Relaxed structures from a DFT study of CF3CHCHC(CF3)O adsorbed on Al-terminated θ-CuAl2(001)

They can include metastable forms and reference structures, such as a clean host or a free molecule. Learned potentials proposed many of the starting structures, and made any amorphous part.

A slab (Al80C5Cu30F6H2O), relaxed in rev-vdW-DF2 with the first 60 atoms held:
124
Lattice="13.5152 0 0 0 13.5152 0 0 0 25" pbc="T T F"
Al 2.275 0.068 6
Al 5.474 0.428 6
Al 13.447 2.275 6
Al 3.131 2.635 6
Al 7.681 2.771 6
Al 10.88 3.131 6
Al 5.338 4.978 6
Al 8.537 5.338 6
Al 13.087 5.474 6
Al 2.771 5.834 6
Al 10.744 7.681 6
Al 0.428 8.041 6
Al 4.978 8.177 6
Al 8.177 8.537 6
Al 2.635 10.384 6
Al 5.834 10.744 6
Al 10.384 10.88 6
Al 0.068 11.24 6
Al 8.041 13.087 6
Al 11.24 13.447 6
Cu 0 0 7.218
Cu 9.461 1.352 7.218
Cu 5.406 2.703 7.218
Cu 1.352 4.055 7.218
Cu 10.812 5.406 7.218
Cu 6.758 6.758 7.218
Cu 2.703 8.109 7.218
Cu 12.164 9.461 7.218
Cu 8.109 10.812 7.218
Cu 4.055 12.164 7.218
Al 3.987 0.924 8.435
Al 7.186 1.284 8.435
Al 11.736 1.419 8.435
Al 1.419 1.779 8.435
Al 9.393 3.627 8.435
Al 12.591 3.987 8.435
Al 3.627 4.122 8.435
Al 6.826 4.482 8.435
Al 1.284 6.33 8.435
Al 4.482 6.69 8.435
Al 9.033 6.826 8.435
Al 12.232 7.186 8.435
Al 6.69 9.033 8.435
Al 9.889 9.393 8.435
Al 0.924 9.529 8.435
Al 4.122 9.889 8.435
Al 12.096 11.736 8.435
Al 1.779 12.096 8.435
Al 6.33 12.232 8.435
Al 9.529 12.591 8.435
Cu 0 0 9.653
Cu 9.461 1.352 9.653
Cu 5.406 2.703 9.653
Cu 1.352 4.055 9.653
Cu 10.812 5.406 9.653
Cu 6.758 6.758 9.653
Cu 2.703 8.109 9.653
Cu 12.164 9.461 9.653
Cu 8.109 10.812 9.653
Cu 4.055 12.164 9.653
Al 2.278 0.098 10.798
Al 5.476 0.439 10.839
Al 3.105 2.618 10.799
Al 7.705 2.787 10.796
Al 5.341 4.966 10.842
Al 8.54 5.302 10.8
Al 13.075 5.445 10.808
Al 2.794 5.81 10.799
Al 10.71 7.69 10.799
Al 0.42 8 10.817
Al 4.981 8.184 10.831
Al 8.182 8.535 10.811
Al 2.634 10.389 10.818
Al 5.834 10.739 10.832
Al 10.39 10.908 10.817
Al 0.103 11.226 10.793
Al 8.023 13.117 10.808
Al 11.241 13.454 10.785
Al 13.413 2.271 10.938
Al 10.903 3.141 10.96
Cu 9.494 1.401 12.144
Cu 5.398 2.704 12.124
Cu 1.313 4.022 12.119
Cu 10.796 5.417 12.093
Cu 6.74 6.739 12.129
Cu 2.7 8.098 12.138
Cu 12.165 9.46 12.137
Cu 8.112 10.83 12.137
Cu 4.073 12.179 12.133
Cu 0.023 13.497 12.075
Al 7.013 4.405 13.035
Al 3.812 0.989 13.052
Al 7.22 1.348 13.133
Al 3.583 4.081 13.118
Al 1.263 6.317 13.08
Al 4.437 6.566 13.072
Al 9.016 6.828 13.086
Al 12.266 7.179 13.06
Al 6.659 9.033 13.094
Al 9.856 9.314 13.081
Al 0.957 9.617 13.076
Al 4.174 9.88 13.089
Al 12.076 11.742 13.065
Al 1.796 12.108 13.104
Al 6.379 12.37 13.07
Al 9.564 12.597 13.077
Al 11.669 1.067 13.28
Al 1.311 1.79 13.367
Al 9.534 3.627 13.421
Al 12.671 4.348 13.365
O 0.397 1.982 14.849
C 12.503 1.958 14.964
C 12 3.408 15.066
C 10.474 3.563 15.238
F 10.651 5.917 15.694
H 10.042 2.69 15.756
H 12.546 3.881 15.907
C 10.135 4.713 16.133
C 12.217 1.105 16.206
F 8.784 4.905 16.248
F 12.879 13.43 16.153
F 10.885 0.785 16.326
F 12.575 1.704 17.366
F 10.601 4.571 17.407

A slab (Al80C5Cu30F6H2O), relaxed in rev-vdW-DF2 with the first 60 atoms held:
124
Lattice="13.5152 0 0 0 13.5152 0 0 0 25" pbc="T T F"
Al 2.275 0.068 6
Al 5.474 0.428 6
Al 13.447 2.275 6
Al 3.131 2.635 6
Al 7.681 2.771 6
Al 10.88 3.131 6
Al 5.338 4.978 6
Al 8.537 5.338 6
Al 13.087 5.474 6
Al 2.771 5.834 6
Al 10.744 7.681 6
Al 0.428 8.041 6
Al 4.978 8.177 6
Al 8.177 8.537 6
Al 2.635 10.384 6
Al 5.834 10.744 6
Al 10.384 10.88 6
Al 0.068 11.24 6
Al 8.041 13.087 6
Al 11.24 13.447 6
Cu 0 0 7.218
Cu 9.461 1.352 7.218
Cu 5.406 2.703 7.218
Cu 1.352 4.055 7.218
Cu 10.812 5.406 7.218
Cu 6.758 6.758 7.218
Cu 2.703 8.109 7.218
Cu 12.164 9.461 7.218
Cu 8.109 10.812 7.218
Cu 4.055 12.164 7.218
Al 3.987 0.924 8.435
Al 7.186 1.284 8.435
Al 11.736 1.419 8.435
Al 1.419 1.779 8.435
Al 9.393 3.627 8.435
Al 12.591 3.987 8.435
Al 3.627 4.122 8.435
Al 6.826 4.482 8.435
Al 1.284 6.33 8.435
Al 4.482 6.69 8.435
Al 9.033 6.826 8.435
Al 12.232 7.186 8.435
Al 6.69 9.033 8.435
Al 9.889 9.393 8.435
Al 0.924 9.529 8.435
Al 4.122 9.889 8.435
Al 12.096 11.736 8.435
Al 1.779 12.096 8.435
Al 6.33 12.232 8.435
Al 9.529 12.591 8.435
Cu 0 0 9.653
Cu 9.461 1.352 9.653
Cu 5.406 2.703 9.653
Cu 1.352 4.055 9.653
Cu 10.812 5.406 9.653
Cu 6.758 6.758 9.653
Cu 2.703 8.109 9.653
Cu 12.164 9.461 9.653
Cu 8.109 10.812 9.653
Cu 4.055 12.164 9.653
Al 2.279 0.105 10.802
Al 5.531 0.416 10.794
Al 13.419 2.264 10.793
Al 3.113 2.635 10.816
Al 7.715 2.812 10.771
Al 10.891 3.1 10.787
Al 5.335 4.992 10.83
Al 2.773 5.826 10.829
Al 10.731 7.702 10.79
Al 0.403 7.99 10.776
Al 4.998 8.185 10.815
Al 8.204 8.551 10.795
Al 2.625 10.382 10.814
Al 5.829 10.725 10.811
Al 10.393 10.917 10.828
Al 0.083 11.237 10.762
Al 8.559 5.355 10.874
Al 13.06 5.44 10.884
Al 8.114 13.074 10.881
Al 11.248 13.431 10.929
Cu 9.49 1.28 12.114
Cu 5.383 2.729 12.112
Cu 2.721 8.099 12.129
Cu 12.153 9.495 12.092
Cu 8.078 10.844 12.099
Cu 4.059 12.166 12.133
Cu 13.512 13.513 12.116
Cu 1.296 4.054 12.151
Cu 10.807 5.4 12.171
Cu 6.811 6.754 12.153
Al 3.898 0.966 13.064
Al 7.155 1.339 13.052
Al 1.391 1.787 13.123
Al 9.426 3.545 13.115
Al 12.453 3.62 13.057
Al 3.601 4.174 13.091
Al 6.946 4.43 13.069
Al 1.18 6.373 13.075
Al 4.503 6.636 13.088
Al 9.157 7.16 13.062
Al 12.215 7.229 13.112
Al 6.738 9.028 13.124
Al 0.948 9.496 13.057
Al 4.236 9.849 13.079
Al 1.818 12.045 13.062
Al 6.307 12.332 13.073
Al 9.985 9.739 13.303
Al 12.652 11.578 13.331
Al 11.646 1.051 13.509
Al 8.981 12.684 13.681
O 10.134 11.297 14.348
C 11.361 11.895 14.89
H 9.416 1.274 15.18
C 11.084 13.4 15.154
C 9.583 0.195 15.328
F 11.861 9.772 15.856
H 11.701 0.216 16.01
C 11.787 11.12 16.124
F 13.037 11.519 16.499
C 8.869 13.39 16.613
F 7.714 0.618 16.694
F 8.475 12.086 16.728
F 10.994 11.241 17.207
F 9.582 0.163 17.74

A slab (Al80C5Cu30F6H2O), relaxed in rev-vdW-DF2 with the first 60 atoms held:
124
Lattice="13.5152 0 0 0 13.5152 0 0 0 25" pbc="T T F"
Al 2.275 0.068 6
Al 5.474 0.428 6
Al 13.447 2.275 6
Al 3.131 2.635 6
Al 7.681 2.771 6
Al 10.88 3.131 6
Al 5.338 4.978 6
Al 8.537 5.338 6
Al 13.087 5.474 6
Al 2.771 5.834 6
Al 10.744 7.681 6
Al 0.428 8.041 6
Al 4.978 8.177 6
Al 8.177 8.537 6
Al 2.635 10.384 6
Al 5.834 10.744 6
Al 10.384 10.88 6
Al 0.068 11.24 6
Al 8.041 13.087 6
Al 11.24 13.447 6
Cu 0 0 7.218
Cu 9.461 1.352 7.218
Cu 5.406 2.703 7.218
Cu 1.352 4.055 7.218
Cu 10.812 5.406 7.218
Cu 6.758 6.758 7.218
Cu 2.703 8.109 7.218
Cu 12.164 9.461 7.218
Cu 8.109 10.812 7.218
Cu 4.055 12.164 7.218
Al 3.987 0.924 8.435
Al 7.186 1.284 8.435
Al 11.736 1.419 8.435
Al 1.419 1.779 8.435
Al 9.393 3.627 8.435
Al 12.591 3.987 8.435
Al 3.627 4.122 8.435
Al 6.826 4.482 8.435
Al 1.284 6.33 8.435
Al 4.482 6.69 8.435
Al 9.033 6.826 8.435
Al 12.232 7.186 8.435
Al 6.69 9.033 8.435
Al 9.889 9.393 8.435
Al 0.924 9.529 8.435
Al 4.122 9.889 8.435
Al 12.096 11.736 8.435
Al 1.779 12.096 8.435
Al 6.33 12.232 8.435
Al 9.529 12.591 8.435
Cu 0 0 9.653
Cu 9.461 1.352 9.653
Cu 5.406 2.703 9.653
Cu 1.352 4.055 9.653
Cu 10.812 5.406 9.653
Cu 6.758 6.758 9.653
Cu 2.703 8.109 9.653
Cu 12.164 9.461 9.653
Cu 8.109 10.812 9.653
Cu 4.055 12.164 9.653
Al 5.814 10.701 10.75
Al 2.293 0.081 10.798
Al 13.437 2.277 10.838
Al 3.133 2.589 10.755
Al 7.661 2.75 10.845
Al 10.868 3.13 10.844
Al 8.506 5.298 10.767
Al 13.089 5.481 10.811
Al 2.823 5.811 10.784
Al 10.717 7.683 10.816
Al 0.429 8.022 10.82
Al 4.979 8.155 10.848
Al 8.181 8.523 10.824
Al 2.628 10.402 10.819
Al 10.393 10.901 10.812
Al 0.092 11.239 10.809
Al 7.983 13.116 10.831
Al 11.243 13.442 10.808
Al 5.461 0.443 10.916
Al 5.379 4.947 10.88
Cu 0.034 0.027 12.131
Cu 9.459 1.357 12.133
Cu 5.422 2.683 12.054
Cu 1.331 4.03 12.106
Cu 10.797 5.404 12.125
Cu 2.713 8.115 12.141
Cu 12.167 9.456 12.124
Cu 8.117 10.837 12.132
Cu 4.05 12.232 12.144
Cu 6.734 6.697 12.187
Al 1.676 1.716 13.04
Al 9.152 3.775 13.017
Al 3.59 4.054 13.046
Al 11.756 1.451 13.099
Al 12.562 3.936 13.09
Al 1.265 6.313 13.073
Al 4.411 6.562 13.091
Al 9.018 6.833 13.102
Al 12.29 7.157 13.073
Al 6.654 9.043 13.09
Al 9.873 9.322 13.075
Al 0.949 9.614 13.068
Al 4.174 9.913 13.08
Al 12.119 11.745 13.1
Al 1.789 12.101 13.112
Al 6.276 12.108 13.085
Al 9.649 12.582 13.051
Al 7.389 1.523 13.398
Al 4.204 0.995 13.457
Al 6.531 4.412 13.538
O 6.662 13.445 14.253
C 5.669 0.857 14.956
C 6.57 2.086 15.17
C 6.022 3.502 15.337
H 4.926 3.518 15.462
H 7.314 1.852 15.953
F 4.642 12.461 15.966
C 5.264 0.144 16.226
C 6.573 4.208 16.536
F 7.943 4.29 16.514
F 6.111 5.495 16.618
F 4.382 0.91 16.915
F 6.293 13.369 17.062
F 6.256 3.616 17.725

A slab (Al80C5Cu30F6H2O), relaxed in rev-vdW-DF2 with the first 60 atoms held:
124
Lattice="13.5152 0 0 0 13.5152 0 0 0 25" pbc="T T F"
Al 2.275 0.068 6
Al 5.474 0.428 6
Al 13.447 2.275 6
Al 3.131 2.635 6
Al 7.681 2.771 6
Al 10.88 3.131 6
Al 5.338 4.978 6
Al 8.537 5.338 6
Al 13.087 5.474 6
Al 2.771 5.834 6
Al 10.744 7.681 6
Al 0.428 8.041 6
Al 4.978 8.177 6
Al 8.177 8.537 6
Al 2.635 10.384 6
Al 5.834 10.744 6
Al 10.384 10.88 6
Al 0.068 11.24 6
Al 8.041 13.087 6
Al 11.24 13.447 6
Cu 0 0 7.218
Cu 9.461 1.352 7.218
Cu 5.406 2.703 7.218
Cu 1.352 4.055 7.218
Cu 10.812 5.406 7.218
Cu 6.758 6.758 7.218
Cu 2.703 8.109 7.218
Cu 12.164 9.461 7.218
Cu 8.109 10.812 7.218
Cu 4.055 12.164 7.218
Al 3.987 0.924 8.435
Al 7.186 1.284 8.435
Al 11.736 1.419 8.435
Al 1.419 1.779 8.435
Al 9.393 3.627 8.435
Al 12.591 3.987 8.435
Al 3.627 4.122 8.435
Al 6.826 4.482 8.435
Al 1.284 6.33 8.435
Al 4.482 6.69 8.435
Al 9.033 6.826 8.435
Al 12.232 7.186 8.435
Al 6.69 9.033 8.435
Al 9.889 9.393 8.435
Al 0.924 9.529 8.435
Al 4.122 9.889 8.435
Al 12.096 11.736 8.435
Al 1.779 12.096 8.435
Al 6.33 12.232 8.435
Al 9.529 12.591 8.435
Cu 0 0 9.653
Cu 9.461 1.352 9.653
Cu 5.406 2.703 9.653
Cu 1.352 4.055 9.653
Cu 10.812 5.406 9.653
Cu 6.758 6.758 9.653
Cu 2.703 8.109 9.653
Cu 12.164 9.461 9.653
Cu 8.109 10.812 9.653
Cu 4.055 12.164 9.653
Al 13.437 2.27 10.848
Al 3.09 2.568 10.777
Al 7.687 2.764 10.822
Al 10.907 3.107 10.814
Al 5.307 4.978 10.801
Al 8.522 5.316 10.812
Al 13.104 5.532 10.757
Al 2.78 5.824 10.808
Al 10.73 7.686 10.81
Al 4.98 8.201 10.826
Al 8.199 8.539 10.812
Al 2.642 10.4 10.773
Al 5.82 10.753 10.826
Al 10.414 10.949 10.777
Al 0.126 11.245 10.75
Al 8.038 13.102 10.841
Al 2.238 0.028 10.892
Al 11.264 0.008 10.881
Al 5.45 0.415 10.852
Al 0.448 8.063 10.856
Cu 13.496 0.024 12.035
Cu 5.393 2.683 12.119
Cu 1.318 4.053 12.089
Cu 10.795 5.386 12.129
Cu 6.742 6.766 12.122
Cu 2.698 8.125 12.147
Cu 12.208 9.433 12.112
Cu 8.119 10.825 12.133
Cu 9.545 1.352 12.215
Cu 3.949 12.181 12.214
Al 12.543 3.936 12.978
Al 1.075 9.867 12.993
Al 3.81 1.001 13.065
Al 7.182 1.233 13.093
Al 9.258 3.657 13.059
Al 3.585 4.079 13.095
Al 6.785 4.49 13.106
Al 1.241 6.33 13.085
Al 4.434 6.577 13.059
Al 9.038 6.891 13.074
Al 12.276 7.142 13.086
Al 6.642 9.061 13.075
Al 9.919 9.369 13.073
Al 4.159 9.892 13.101
Al 12.155 11.648 13.077
Al 6.308 12.272 13.104
Al 9.652 12.526 13.081
Al 1.331 1.892 13.305
Al 11.764 0.865 13.642
Al 1.584 12.504 13.586
O 12.291 2.637 14.248
C 0.008 2.03 14.891
C 13.059 0.631 15.276
C 0.688 13.123 15.415
F 12.689 11.262 15.551
F 0.531 4.229 15.696
H 1.507 0.035 16.023
C 0.346 2.918 16.065
H 12.462 0.67 16.206
C 0.233 11.932 16.192
F 1.206 10.998 16.367
F 1.505 2.505 16.647
F 12.913 2.944 17.039
F 13.261 12.207 17.433
